Relaxed crystal structures

MgAl5O7N (R3m), relaxed in r2SCAN:
{"group": "R3m", "cell": {"a": 5.667, "c": 14}, "sites": [["Al", "3a", 0, 0, 0], ["Al", "3a", 0, 0, 0.3717], ["Mg", "3a", 0, 0, 0.63], ["Al", "9b", 0.5004, 0.4996, 0.5065], ["O", "9b", 0.1575, 0.8425, 0.0857], ["O", "9b", 0.8506, 0.1494, 0.9153], ["N", "3a", 0, 0, 0.2421], ["O", "3a", 0, 0, 0.7682]]}

Mg3Al9O15N (Pm), relaxed in r2SCAN:
{"group": "Pm", "cell": {"a": 5.711, "b": 5.692, "c": 8.061, "beta": 90.3}, "sites": [["Mg", "1a", 0, 0, 0], ["Mg", "1a", 0.494, 0, 0.254], ["Mg", "1b", 0.4996, 0.5, 0.5021], ["Al", "1a", 0.2514, 0, 0.6298], ["Al", "1a", 0.7422, 0, 0.6294], ["Al", "1b", 0.2451, 0.5, 0.1275], ["Al", "1b", 0.7488, 0.5, 0.1191], ["Al", "1b", 0.9898, 0.5, 0.7557], ["Al", "2c", 0.5055, 0.2526, 0.8742], ["Al", "2c", 0.9968, 0.252, 0.3765], ["O", "1a", 0.2154, 0, 0.3968], ["O", "1a", 0.2777, 0, 0.862], ["O", "1a", 0.7219, 0, 0.8614], ["O", "1a", 0.776, 0, 0.3966], ["O", "1b", 0.2198, 0.5, 0.3659], ["O", "1b", 0.2551, 0.5, 0.8808], ["O", "1b", 0.7745, 0.5, 0.363], ["O", "2c", 0.4905, 0.2773, 0.1124], ["O", "2c", 0.495, 0.2208, 0.6365], ["O", "2c", 0.9985, 0.2362, 0.6221], ["O", "2c", 0.9989, 0.2739, 0.1438], ["N", "1b", 0.7305, 0.5, 0.8815]]}
